Relaxed structures from a DFT study of Si at the coincidence interface of Ir(111) with two sheets of graphene

They can include metastable forms and reference structures, such as a clean host or a free molecule. Learned potentials proposed many of the starting structures, and made any amorphous part.

A periodic cell (C64Ir77Si), relaxed in r2SCAN+rVV10 with the first 45 atoms held:
142
Lattice="9.4881 2.3477 0 -6.7772 7.0431 0 0 0 21.2201" pbc="T T T"
C 3.05 2.923 15.639
C 5.421 3.511 15.639
C 4.066 3.901 15.63
C 3.727 5.27 15.639
C 1.017 0.967 15.684
C 3.389 1.554 15.655
C 5.76 2.142 15.655
C 0.678 2.336 15.676
C -0.678 2.728 15.681
C 8.132 2.728 15.684
C 1.695 3.314 15.655
C -1.017 4.097 15.677
C 7.792 4.097 15.676
C -2.373 4.488 15.678
C 6.437 4.489 15.655
C 1.356 4.683 15.658
C 0 5.075 15.678
C 2.372 5.661 15.655
C -2.712 5.858 15.677
C 6.098 5.858 15.658
C -4.067 6.249 15.681
C 4.743 6.248 15.655
C -0.339 6.445 15.677
C -1.695 6.837 15.678
C 2.033 7.031 15.676
C 0.677 7.423 15.681
C -4.405 7.619 15.676
C 4.404 7.618 15.676
C 3.049 8.009 15.684
C -2.033 8.207 15.658
C 0.338 8.793 15.676
C 2.71 9.379 15.696
Ir -1.356 2.334 19.129
Ir 1.353 2.339 19.13
Ir 4.063 2.337 19.133
Ir 6.775 2.333 19.13
Ir -2.71 4.682 19.129
Ir 0 4.686 19.129
Ir 2.712 4.686 19.133
Ir 5.422 4.681 19.133
Ir -4.069 7.033 19.129
Ir -1.358 7.031 19.129
Ir 1.357 7.033 19.129
Ir 4.069 7.032 19.13
Ir 2.71 9.379 19.128
Ir -0.002 1.554 0.077
Ir 2.705 1.551 0.087
Ir 5.422 1.553 0.077
Ir -1.357 3.902 0.079
Ir 1.354 3.907 0.087
Ir 4.07 3.9 0.088
Ir 6.779 3.901 0.077
Ir -5.425 6.249 0.078
Ir -2.712 6.249 0.079
Ir -0.001 6.253 0.076
Ir 2.711 6.252 0.077
Ir 5.421 6.251 0.079
Ir 1.355 8.598 0.085
Ir 1.356 0.771 2.281
Ir -2.71 3.118 2.28
Ir -0.002 3.116 2.28
Ir 2.711 3.12 2.279
Ir 5.422 3.12 2.28
Ir 8.133 3.116 2.282
Ir -4.068 5.467 2.28
Ir -1.354 5.469 2.28
Ir 1.355 5.467 2.28
Ir 4.065 5.471 2.279
Ir -2.707 7.815 2.28
Ir 0.003 7.817 2.282
Ir 2.707 7.816 2.283
Ir -1.354 2.328 4.507
Ir 1.357 2.337 4.505
Ir 4.065 2.336 4.505
Ir 6.789 2.332 4.52
Ir -2.711 4.683 4.511
Ir 0 4.681 4.507
Ir 2.712 4.681 4.504
Ir 5.42 4.684 4.506
Ir -4.064 7.032 4.507
Ir -1.349 7.037 4.507
Ir 1.354 7.042 4.52
Ir 4.059 7.033 4.506
Ir 2.702 9.371 4.521
Ir 0.004 1.53 6.7
Ir 2.703 1.55 6.7
Ir 5.441 1.568 6.7
Ir -1.357 3.89 6.707
Ir 1.359 3.908 6.7
Ir 4.073 3.894 6.699
Ir 6.797 3.89 6.701
Ir -5.441 6.235 6.7
Ir -2.699 6.252 6.707
Ir 0.002 6.272 6.701
Ir 2.69 6.254 6.699
Ir 5.413 6.254 6.706
Si 1.354 8.594 6.782
Ir 8.139 3.088 8.838
Ir 0.022 7.837 8.842
Ir 2.676 7.826 8.838
Ir 1.351 0.759 8.869
Ir -2.721 3.126 8.87
Ir 0.006 3.12 8.863
Ir 2.712 3.118 8.862
Ir 5.433 3.121 8.874
Ir -4.057 5.47 8.867
Ir -1.356 5.454 8.871
Ir 1.349 5.475 8.874
Ir 4.064 5.462 8.866
Ir -2.715 7.814 8.865
C 2.357 0.647 12.336
C 4.731 1.234 12.315
C -1.708 1.819 12.343
C 7.104 1.82 12.346
C 2.019 2.016 12.331
C 0.663 2.406 12.339
C 4.392 2.603 12.311
C 3.036 2.994 12.309
C -2.046 3.189 12.32
C 6.765 3.189 12.338
C -3.402 3.581 12.312
C 5.409 3.58 12.312
C 0.325 3.776 12.322
C -1.03 4.167 12.318
C 2.697 4.364 12.309
C 1.342 4.755 12.315
C -3.741 4.952 12.315
C 5.07 4.951 12.309
C -5.097 5.343 12.333
C 3.714 5.343 12.306
C -1.369 5.538 12.307
C -2.725 5.929 12.315
C 1.004 6.125 12.323
C -0.351 6.516 12.321
C 3.376 6.713 12.328
C 2.021 7.104 12.341
C -3.064 7.299 12.317
C -0.69 7.885 12.325
C -0.014 0.06 12.365
C -0.353 1.429 12.357
C -5.436 6.712 12.351
C 1.682 8.472 12.359

A periodic cell (C64Ir77Si), relaxed in r2SCAN+rVV10 with the first 45 atoms held:
142
Lattice="9.4881 2.3477 0 -6.7772 7.0431 0 0 0 21.2201" pbc="T T T"
C 3.05 2.923 15.639
C 5.421 3.511 15.639
C 4.066 3.901 15.63
C 3.727 5.27 15.639
C 1.017 0.967 15.684
C 3.389 1.554 15.655
C 5.76 2.142 15.655
C 0.678 2.336 15.676
C -0.678 2.728 15.681
C 8.132 2.728 15.684
C 1.695 3.314 15.655
C -1.017 4.097 15.677
C 7.792 4.097 15.676
C -2.373 4.488 15.678
C 6.437 4.489 15.655
C 1.356 4.683 15.658
C 0 5.075 15.678
C 2.372 5.661 15.655
C -2.712 5.858 15.677
C 6.098 5.858 15.658
C -4.067 6.249 15.681
C 4.743 6.248 15.655
C -0.339 6.445 15.677
C -1.695 6.837 15.678
C 2.033 7.031 15.676
C 0.677 7.423 15.681
C -4.405 7.619 15.676
C 4.404 7.618 15.676
C 3.049 8.009 15.684
C -2.033 8.207 15.658
C 0.338 8.793 15.676
C 2.71 9.379 15.696
Ir -1.356 2.334 19.129
Ir 1.353 2.339 19.13
Ir 4.063 2.337 19.133
Ir 6.775 2.333 19.13
Ir -2.71 4.682 19.129
Ir 0 4.686 19.129
Ir 2.712 4.686 19.133
Ir 5.422 4.681 19.133
Ir -4.069 7.033 19.129
Ir -1.358 7.031 19.129
Ir 1.357 7.033 19.129
Ir 4.069 7.032 19.13
Ir 2.71 9.379 19.128
Ir 0.001 1.557 0.077
Ir 2.71 1.557 0.08
Ir 5.421 1.556 0.08
Ir -1.355 3.904 0.083
Ir 1.354 3.903 0.077
Ir 4.067 3.904 0.08
Ir 6.778 3.905 0.077
Ir -5.418 6.25 0.088
Ir -2.709 6.252 0.076
Ir 0 6.253 0.076
Ir 2.707 6.25 0.088
Ir 5.423 6.251 0.076
Ir 1.356 8.604 0.088
Ir 1.356 0.779 2.28
Ir -2.706 3.126 2.281
Ir -0.002 3.125 2.281
Ir 2.711 3.123 2.28
Ir 5.425 3.125 2.28
Ir 8.134 3.123 2.281
Ir -4.064 5.471 2.28
Ir -1.353 5.467 2.281
Ir 1.358 5.47 2.28
Ir 4.072 5.471 2.28
Ir -2.708 7.817 2.28
Ir 0 7.816 2.28
Ir 2.713 7.819 2.28
Ir 1.351 2.343 4.506
Ir 4.07 2.341 4.509
Ir 6.781 2.339 4.507
Ir -1.354 2.352 4.518
Ir -2.696 4.685 4.519
Ir -0.006 4.681 4.519
Ir 2.716 4.69 4.506
Ir 5.431 4.695 4.506
Ir -4.065 7.037 4.507
Ir -1.35 7.028 4.507
Ir 1.36 7.038 4.506
Ir 4.068 7.037 4.505
Ir 2.715 9.382 4.506
Ir 5.424 1.549 6.706
Ir -0.018 1.568 6.698
Ir 2.707 1.566 6.706
Ir 1.34 3.895 6.7
Ir 4.082 3.912 6.705
Ir 6.783 3.933 6.699
Ir -5.411 6.247 6.698
Ir -2.686 6.242 6.702
Ir 0.007 6.23 6.701
Ir 2.706 6.251 6.699
Ir 5.445 6.269 6.699
Ir 1.361 8.611 6.699
Si -1.351 3.907 6.785
Ir -2.682 3.146 8.843
Ir -0.024 3.138 8.84
Ir -1.346 5.444 8.845
Ir 1.36 0.771 8.86
Ir 2.727 3.131 8.868
Ir 5.426 3.117 8.868
Ir 8.134 3.137 8.869
Ir -4.054 5.47 8.872
Ir 1.353 5.465 8.873
Ir 4.064 5.474 8.864
Ir -2.718 7.826 8.869
Ir 0.005 7.827 8.863
Ir 2.711 7.822 8.857
C 2.365 0.596 12.329
C 4.738 1.182 12.298
C -1.7 1.768 12.334
C 7.111 1.768 12.33
C 2.026 1.964 12.319
C 0.67 2.355 12.334
C 4.399 2.551 12.291
C 3.043 2.943 12.292
C -2.039 3.138 12.317
C 6.773 3.137 12.32
C -3.395 3.53 12.305
C 5.416 3.529 12.291
C 0.332 3.725 12.318
C -1.023 4.116 12.318
C 2.705 4.313 12.296
C 1.349 4.703 12.307
C -3.733 4.9 12.313
C 5.078 4.9 12.293
C -5.089 5.292 12.334
C 3.722 5.291 12.295
C -1.361 5.486 12.306
C -2.717 5.878 12.312
C 1.011 6.074 12.315
C -0.344 6.464 12.312
C -5.428 6.661 12.35
C 3.383 6.661 12.325
C 2.028 7.052 12.335
C -3.056 7.247 12.308
C -0.683 7.833 12.308
C -0.006 0.008 12.361
C -0.345 1.377 12.351
C 1.689 8.421 12.351

A periodic cell (C64Ir78Si), relaxed in r2SCAN+rVV10 with the first 45 atoms held:
143
Lattice="9.4881 2.3477 0 -6.7772 7.0431 0 0 0 21.2201" pbc="T T T"
C 3.05 2.923 15.639
C 5.421 3.511 15.639
C 4.066 3.901 15.63
C 3.727 5.27 15.639
C 1.017 0.967 15.684
C 3.389 1.554 15.655
C 5.76 2.142 15.655
C 0.678 2.336 15.676
C -0.678 2.728 15.681
C 8.132 2.728 15.684
C 1.695 3.314 15.655
C -1.017 4.097 15.677
C 7.792 4.097 15.676
C -2.373 4.488 15.678
C 6.437 4.489 15.655
C 1.356 4.683 15.658
C 0 5.075 15.678
C 2.372 5.661 15.655
C -2.712 5.858 15.677
C 6.098 5.858 15.658
C -4.067 6.249 15.681
C 4.743 6.248 15.655
C -0.339 6.445 15.677
C -1.695 6.837 15.678
C 2.033 7.031 15.676
C 0.677 7.423 15.681
C -4.405 7.619 15.676
C 4.404 7.618 15.676
C 3.049 8.009 15.684
C -2.033 8.207 15.658
C 0.338 8.793 15.676
C 2.71 9.379 15.696
Ir -1.356 2.334 19.129
Ir 1.353 2.339 19.13
Ir 4.063 2.337 19.133
Ir 6.775 2.333 19.13
Ir -2.71 4.682 19.129
Ir 0 4.686 19.129
Ir 2.712 4.686 19.133
Ir 5.422 4.681 19.133
Ir -4.069 7.033 19.129
Ir -1.358 7.031 19.129
Ir 1.357 7.033 19.129
Ir 4.069 7.032 19.13
Ir 2.71 9.379 19.128
Ir -0.005 1.554 0.075
Ir 2.705 1.554 0.074
Ir 5.417 1.554 0.074
Ir -1.36 3.9 0.073
Ir 1.351 3.903 0.076
Ir 4.061 3.903 0.079
Ir 6.772 3.901 0.077
Ir -5.426 6.249 0.076
Ir -2.716 6.248 0.073
Ir -0.004 6.25 0.073
Ir 5.416 6.249 0.078
Ir 2.708 6.251 0.078
Ir 1.352 8.597 0.074
Ir 1.347 0.772 2.272
Ir -2.713 3.118 2.271
Ir -0.007 3.116 2.271
Ir 2.7 3.114 2.271
Ir 5.415 3.116 2.272
Ir 8.127 3.119 2.272
Ir -4.072 5.468 2.272
Ir -1.362 5.466 2.269
Ir 1.346 5.466 2.271
Ir 4.059 5.466 2.276
Ir -2.718 7.813 2.27
Ir -0.007 7.814 2.27
Ir 2.702 7.819 2.272
Ir -1.37 2.336 4.494
Ir 1.351 2.338 4.494
Ir 4.066 2.338 4.485
Ir 6.769 2.331 4.492
Ir -2.728 4.687 4.486
Ir -0.011 4.681 4.493
Ir 2.707 4.687 4.489
Ir 5.405 4.683 4.488
Ir -4.075 7.031 4.494
Ir -1.365 7.029 4.495
Ir 1.345 7.018 4.485
Ir 4.06 7.024 4.491
Ir 2.704 9.371 4.495
Ir 5.413 1.55 6.688
Ir -0.013 1.55 6.694
Ir 2.693 1.561 6.685
Ir -1.374 3.888 6.685
Ir 1.343 3.887 6.686
Ir 4.05 3.893 6.695
Ir 6.771 3.905 6.68
Ir -2.725 6.249 6.69
Ir -0.014 6.24 6.689
Ir 2.697 6.249 6.697
Ir 5.415 6.245 6.696
Ir -5.441 6.252 6.689
Ir 1.356 8.589 6.679
Ir 1.444 0.716 8.898
Ir 8.006 3.041 8.873
Ir -2.754 3.118 8.856
Ir 2.712 3.135 8.856
Ir 5.387 3.115 8.863
Ir -0.023 3.229 8.893
Ir -4.073 5.449 8.865
Ir -1.386 5.474 8.863
Ir 1.346 5.475 8.865
Ir 4.051 5.461 8.865
Ir -2.709 7.815 8.862
Ir -0.024 7.788 8.862
Ir 2.702 7.784 8.855
Si -0.048 1.53 10.402
C 4.834 1.235 12.404
C 4.496 2.602 12.408
C 3.144 2.997 12.439
C -3.302 3.582 12.424
C 5.51 3.582 12.415
C 2.802 4.365 12.42
C 1.448 4.758 12.448
C -3.637 4.951 12.418
C 5.172 4.951 12.404
C -4.992 5.339 12.447
C 3.818 5.342 12.391
C -1.265 5.537 12.413
C -2.622 5.928 12.412
C 1.106 6.126 12.418
C -0.247 6.516 12.409
C 3.479 6.711 12.421
C 2.125 7.101 12.436
C -2.961 7.299 12.421
C -0.586 7.887 12.402
C 2.465 0.645 12.492
C -0.248 1.429 12.505
C -1.625 1.827 12.528
C 7.206 1.82 12.452
C 2.133 2.019 12.517
C -1.948 3.193 12.482
C 6.861 3.191 12.471
C 0.433 3.787 12.515
C -0.926 4.171 12.475
C -5.328 6.704 12.516
C 1.784 8.466 12.486
C 0.096 0.038 12.55
C 0.786 2.424 12.567

A slab (C64Ir78Si), relaxed in r2SCAN+rVV10 with the first 45 atoms held:
143
Lattice="9.4881 2.3477 0 -6.7772 7.0431 0 0 0 30.78" pbc="T T F"
C 3.389 1.554 9.831
C 5.76 2.142 9.831
C 3.05 2.923 9.815
C 1.695 3.314 9.831
C 5.421 3.511 9.815
C 4.066 3.901 9.806
C 6.437 4.489 9.831
C 1.356 4.683 9.834
C 3.727 5.27 9.815
C 2.372 5.661 9.831
C 6.098 5.858 9.834
C 4.743 6.248 9.831
C -2.033 8.207 9.834
C 1.017 0.967 9.86
C 0.678 2.336 9.852
C -0.678 2.728 9.856
C 8.132 2.728 9.86
C -1.017 4.097 9.853
C 7.792 4.097 9.852
C -2.373 4.488 9.854
C 0 5.075 9.854
C -2.712 5.858 9.853
C -4.067 6.249 9.856
C -0.339 6.445 9.853
C -1.695 6.837 9.854
C 2.033 7.031 9.852
C 0.677 7.423 9.856
C -4.405 7.619 9.852
C 4.404 7.618 9.852
C 3.049 8.009 9.86
C 0.338 8.793 9.852
C 2.71 9.379 9.871
Ir -1.356 2.334 13.305
Ir 1.353 2.339 13.306
Ir 4.063 2.337 13.309
Ir 6.775 2.333 13.306
Ir -2.71 4.682 13.305
Ir 0 4.686 13.305
Ir 2.712 4.686 13.309
Ir 5.422 4.681 13.309
Ir -4.069 7.033 13.305
Ir -1.358 7.031 13.305
Ir 1.357 7.033 13.305
Ir 4.069 7.032 13.306
Ir 2.71 9.379 13.304
C -0.295 1.315 6.484
C 2.077 1.901 6.48
C 0.722 2.293 6.482
C 4.449 2.488 6.476
C 3.094 2.879 6.476
C -1.989 3.075 6.481
C 6.821 3.075 6.48
C 5.466 3.466 6.476
C 0.383 3.662 6.481
C -0.972 4.053 6.483
C 7.838 4.053 6.482
C 2.755 4.249 6.476
C 1.4 4.64 6.479
C -3.683 4.836 6.481
C 5.127 4.836 6.476
C 3.772 5.227 6.476
C -1.311 5.423 6.483
C -2.667 5.814 6.482
C 6.144 5.814 6.479
C 1.061 6.01 6.481
C -0.295 6.401 6.482
C -5.378 6.597 6.483
C 3.433 6.597 6.479
C 2.077 6.988 6.482
C -3.006 7.184 6.481
C -4.361 7.575 6.482
C 4.45 7.575 6.482
C -0.634 7.771 6.481
C -1.989 8.162 6.479
C 1.739 8.358 6.483
C 0.383 8.749 6.482
C 2.755 9.336 6.484
Ir 0 1.554 15.474
Ir 2.71 1.555 15.476
Ir 5.423 1.554 15.474
Ir -1.353 3.903 15.476
Ir 1.355 3.904 15.48
Ir 4.065 3.903 15.478
Ir 6.779 3.901 15.475
Ir -5.422 6.25 15.476
Ir 2.711 6.249 15.48
Ir 5.423 6.25 15.474
Ir -2.71 6.25 15.474
Ir 0.003 6.251 15.479
Ir 1.357 8.596 15.477
Ir 1.355 0.772 17.676
Ir -2.711 3.119 17.675
Ir -0.003 3.117 17.678
Ir 2.711 3.118 17.678
Ir 5.424 3.121 17.676
Ir 8.132 3.122 17.677
Ir -4.066 5.468 17.675
Ir -1.357 5.468 17.677
Ir 1.356 5.468 17.683
Ir 4.071 5.467 17.678
Ir -2.71 7.816 17.675
Ir -0.001 7.82 17.678
Ir 2.712 7.817 17.679
Ir -1.351 2.339 19.904
Ir 1.362 2.34 19.9
Ir 4.069 2.336 19.902
Ir 6.78 2.334 19.904
Ir -2.71 4.684 19.902
Ir 0.004 4.687 19.904
Ir 2.709 4.685 19.904
Ir 5.421 4.685 19.904
Ir -4.064 7.032 19.904
Ir -1.354 7.026 19.899
Ir 1.359 7.029 19.905
Ir 4.063 7.035 19.9
Ir 2.713 9.381 19.902
Ir -0.009 1.562 22.105
Ir 2.718 1.556 22.101
Ir 5.435 1.56 22.103
Ir -1.357 3.888 22.106
Ir 1.357 3.899 22.107
Ir 4.083 3.907 22.106
Ir 6.779 3.903 22.114
Ir -2.711 6.246 22.102
Ir 5.423 6.238 22.104
Ir -5.423 6.254 22.101
Ir -0.001 6.253 22.107
Ir 2.717 6.252 22.107
Ir 1.346 8.609 22.107
Ir 1.37 0.777 24.271
Ir 0.019 3.14 24.268
Ir 2.705 3.117 24.273
Ir 5.35 3.071 24.339
Ir 8.215 3.082 24.34
Ir -2.713 3.21 24.338
Ir -4.072 5.477 24.272
Ir -1.351 5.478 24.273
Ir 1.358 5.468 24.271
Ir 4.043 5.474 24.267
Ir -2.711 7.805 24.271
Ir 0.009 7.792 24.267
Ir 2.721 7.811 24.273
Si 6.779 3.904 25.999

A slab (C64Ir77Si), relaxed in r2SCAN+rVV10 with the first 45 atoms held:
142
Lattice="9.4881 2.3477 0 -6.7772 7.0431 0 0 0 30.78" pbc="T T F"
C 3.389 1.554 9.831
C 5.76 2.142 9.831
C 3.05 2.923 9.815
C 1.695 3.314 9.831
C 5.421 3.511 9.815
C 4.066 3.901 9.806
C 6.437 4.489 9.831
C 1.356 4.683 9.834
C 3.727 5.27 9.815
C 2.372 5.661 9.831
C 6.098 5.858 9.834
C 4.743 6.248 9.831
C -2.033 8.207 9.834
C 1.017 0.967 9.86
C 0.678 2.336 9.852
C -0.678 2.728 9.856
C 8.132 2.728 9.86
C -1.017 4.097 9.853
C 7.792 4.097 9.852
C -2.373 4.488 9.854
C 0 5.075 9.854
C -2.712 5.858 9.853
C -4.067 6.249 9.856
C -0.339 6.445 9.853
C -1.695 6.837 9.854
C 2.033 7.031 9.852
C 0.677 7.423 9.856
C -4.405 7.619 9.852
C 4.404 7.618 9.852
C 3.049 8.009 9.86
C 0.338 8.793 9.852
C 2.71 9.379 9.871
Ir -1.356 2.334 13.305
Ir 1.353 2.339 13.306
Ir 4.063 2.337 13.309
Ir 6.775 2.333 13.306
Ir -2.71 4.682 13.305
Ir 0 4.686 13.305
Ir 2.712 4.686 13.309
Ir 5.422 4.681 13.309
Ir -4.069 7.033 13.305
Ir -1.358 7.031 13.305
Ir 1.357 7.033 13.305
Ir 4.069 7.032 13.306
Ir 2.71 9.379 13.304
C -0.39 1.341 6.481
C 1.982 1.927 6.478
C 0.627 2.319 6.479
C 4.354 2.514 6.473
C 2.999 2.905 6.474
C -2.084 3.101 6.479
C 6.726 3.101 6.477
C 5.371 3.492 6.473
C 0.288 3.688 6.479
C -1.067 4.079 6.48
C 7.743 4.079 6.479
C 2.66 4.275 6.474
C 1.305 4.666 6.477
C -3.778 4.862 6.479
C 5.032 4.862 6.473
C 3.677 5.253 6.474
C -1.406 5.449 6.48
C -2.762 5.84 6.48
C 6.049 5.84 6.477
C 0.966 6.036 6.479
C -0.39 6.427 6.48
C -5.473 6.623 6.481
C 3.338 6.623 6.477
C 1.982 7.014 6.479
C -3.101 7.21 6.479
C -4.456 7.601 6.479
C 4.354 7.601 6.479
C -0.729 7.797 6.478
C -2.084 8.188 6.477
C 1.643 8.384 6.481
C 0.288 8.775 6.479
C 2.66 9.362 6.482
Ir 0 1.554 15.476
Ir 2.711 1.557 15.481
Ir 5.42 1.553 15.481
Ir -1.355 3.902 15.474
Ir 1.357 3.903 15.473
Ir 4.069 3.901 15.483
Ir 6.779 3.9 15.474
Ir -5.421 6.251 15.476
Ir -2.712 6.251 15.472
Ir 0.001 6.251 15.474
Ir 2.712 6.251 15.476
Ir 5.423 6.25 15.475
Ir 1.356 8.598 15.476
Ir 1.353 0.772 17.677
Ir -2.711 3.121 17.675
Ir -0.001 3.12 17.675
Ir 2.71 3.126 17.682
Ir 5.427 3.117 17.682
Ir 8.135 3.12 17.676
Ir -4.067 5.466 17.676
Ir -1.355 5.467 17.674
Ir 1.354 5.47 17.676
Ir 4.067 5.47 17.676
Ir -2.717 7.812 17.681
Ir 0.001 7.813 17.676
Ir 2.711 7.816 17.684
Ir -1.356 2.336 19.904
Ir 1.354 2.332 19.906
Ir 4.068 2.337 19.912
Ir 6.768 2.343 19.888
Ir -2.711 4.686 19.904
Ir 0.002 4.685 19.904
Ir 2.712 4.673 19.887
Ir 5.42 4.689 19.904
Ir -4.054 7.038 19.887
Ir -1.349 7.033 19.904
Ir 1.356 7.032 19.906
Ir 4.068 7.032 19.906
Ir 2.713 9.38 19.907
Ir 0.001 1.547 22.114
Ir 2.712 1.554 22.105
Ir 5.424 1.555 22.106
Ir -1.355 3.902 22.109
Ir 1.361 3.904 22.096
Ir 4.066 3.903 22.107
Ir 6.777 3.897 22.097
Ir -5.431 6.242 22.116
Ir -2.714 6.254 22.098
Ir 0.007 6.254 22.113
Ir 2.711 6.262 22.116
Ir 5.416 6.253 22.113
Ir 1.367 8.592 22.116
Si 2.713 7.814 24.211
Ir 1.361 0.783 24.279
Ir -2.712 3.105 24.281
Ir 0.014 3.124 24.281
Ir 2.696 3.128 24.272
Ir 5.436 3.13 24.272
Ir 8.143 3.134 24.275
Ir -4.058 5.452 24.275
Ir -1.366 5.477 24.28
Ir 1.338 5.47 24.274
Ir 4.075 5.459 24.28
Ir -2.709 7.8 24.272
Ir -0.011 7.814 24.279

A slab (C64Ir78Si), relaxed in r2SCAN+rVV10 with the first 45 atoms held:
143
Lattice="9.4881 2.3477 0 -6.7772 7.0431 0 0 0 30.78" pbc="T T F"
C 3.389 1.554 9.831
C 5.76 2.142 9.831
C 3.05 2.923 9.815
C 1.695 3.314 9.831
C 5.421 3.511 9.815
C 4.066 3.901 9.806
C 6.437 4.489 9.831
C 1.356 4.683 9.834
C 3.727 5.27 9.815
C 2.372 5.661 9.831
C 6.098 5.858 9.834
C 4.743 6.248 9.831
C -2.033 8.207 9.834
C 1.017 0.967 9.86
C 0.678 2.336 9.852
C -0.678 2.728 9.856
C 8.132 2.728 9.86
C -1.017 4.097 9.853
C 7.792 4.097 9.852
C -2.373 4.488 9.854
C 0 5.075 9.854
C -2.712 5.858 9.853
C -4.067 6.249 9.856
C -0.339 6.445 9.853
C -1.695 6.837 9.854
C 2.033 7.031 9.852
C 0.677 7.423 9.856
C -4.405 7.619 9.852
C 4.404 7.618 9.852
C 3.049 8.009 9.86
C 0.338 8.793 9.852
C 2.71 9.379 9.871
Ir -1.356 2.334 13.305
Ir 1.353 2.339 13.306
Ir 4.063 2.337 13.309
Ir 6.775 2.333 13.306
Ir -2.71 4.682 13.305
Ir 0 4.686 13.305
Ir 2.712 4.686 13.309
Ir 5.422 4.681 13.309
Ir -4.069 7.033 13.305
Ir -1.358 7.031 13.305
Ir 1.357 7.033 13.305
Ir 4.069 7.032 13.306
Ir 2.71 9.379 13.304
C -0.399 1.328 6.483
C 1.973 1.915 6.48
C 0.618 2.306 6.482
C 4.345 2.502 6.476
C 2.99 2.893 6.476
C -2.093 3.088 6.481
C 6.717 3.088 6.479
C 5.362 3.479 6.476
C 0.279 3.675 6.481
C -1.077 4.066 6.482
C 7.734 4.066 6.481
C 2.651 4.262 6.476
C 1.295 4.653 6.479
C -3.788 4.849 6.481
C 5.023 4.849 6.475
C 3.667 5.24 6.476
C -1.416 5.436 6.482
C -2.771 5.827 6.482
C 6.039 5.827 6.479
C 0.957 6.023 6.481
C -0.399 6.414 6.482
C -5.482 6.61 6.483
C 3.329 6.61 6.479
C 1.973 7.001 6.481
C -3.11 7.197 6.481
C -4.465 7.588 6.482
C 4.345 7.588 6.481
C -0.738 7.784 6.481
C -2.093 8.175 6.479
C 1.634 8.371 6.483
C 0.279 8.762 6.481
C 2.651 9.349 6.484
Ir 0.001 1.555 15.474
Ir 2.712 1.555 15.476
Ir 5.422 1.552 15.477
Ir -1.356 3.903 15.476
Ir 1.355 3.902 15.477
Ir 4.067 3.901 15.477
Ir 6.777 3.902 15.474
Ir -2.711 6.25 15.482
Ir 0 6.249 15.474
Ir -5.42 6.251 15.477
Ir 2.712 6.251 15.477
Ir 5.422 6.251 15.476
Ir 1.356 8.597 15.474
Ir 1.354 0.775 17.677
Ir -2.713 3.118 17.676
Ir 0.001 3.12 17.674
Ir 2.711 3.123 17.68
Ir 5.422 3.122 17.675
Ir 8.132 3.12 17.675
Ir -4.07 5.471 17.68
Ir -1.356 5.463 17.68
Ir 1.357 5.466 17.679
Ir 4.064 5.468 17.68
Ir -2.707 7.818 17.681
Ir 0.003 7.815 17.676
Ir 2.71 7.815 17.675
Ir -1.354 2.337 19.903
Ir 1.355 2.336 19.904
Ir 4.068 2.34 19.904
Ir 6.778 2.337 19.902
Ir -2.7 4.687 19.895
Ir 0.003 4.682 19.904
Ir 2.712 4.684 19.918
Ir 5.424 4.683 19.904
Ir -4.068 7.023 19.896
Ir -1.361 7.039 19.896
Ir 1.357 7.034 19.904
Ir 4.065 7.031 19.904
Ir 2.712 9.38 19.903
Ir 2.714 1.546 22.078
Ir 0.009 1.557 22.105
Ir 5.418 1.562 22.108
Ir -1.347 3.903 22.109
Ir 1.369 3.907 22.125
Ir 4.058 3.911 22.126
Ir 6.773 3.908 22.105
Ir -5.424 6.243 22.109
Ir 2.71 6.238 22.124
Ir -2.709 6.25 22.108
Ir -0.007 6.253 22.078
Ir 5.43 6.256 22.078
Ir 1.354 8.59 22.105
Ir 1.363 0.775 24.265
Ir -2.714 3.126 24.267
Ir -0.027 3.102 24.276
Ir 5.455 3.105 24.276
Ir 8.135 3.121 24.27
Ir -4.066 5.467 24.265
Ir -1.352 5.468 24.265
Ir -2.709 7.819 24.265
Ir -0.001 7.81 24.266
Ir 2.712 7.851 24.276
Ir 2.716 3.086 24.359
Ir 1.325 5.483 24.358
Ir 4.096 5.49 24.358
Si 2.714 4.686 26.092
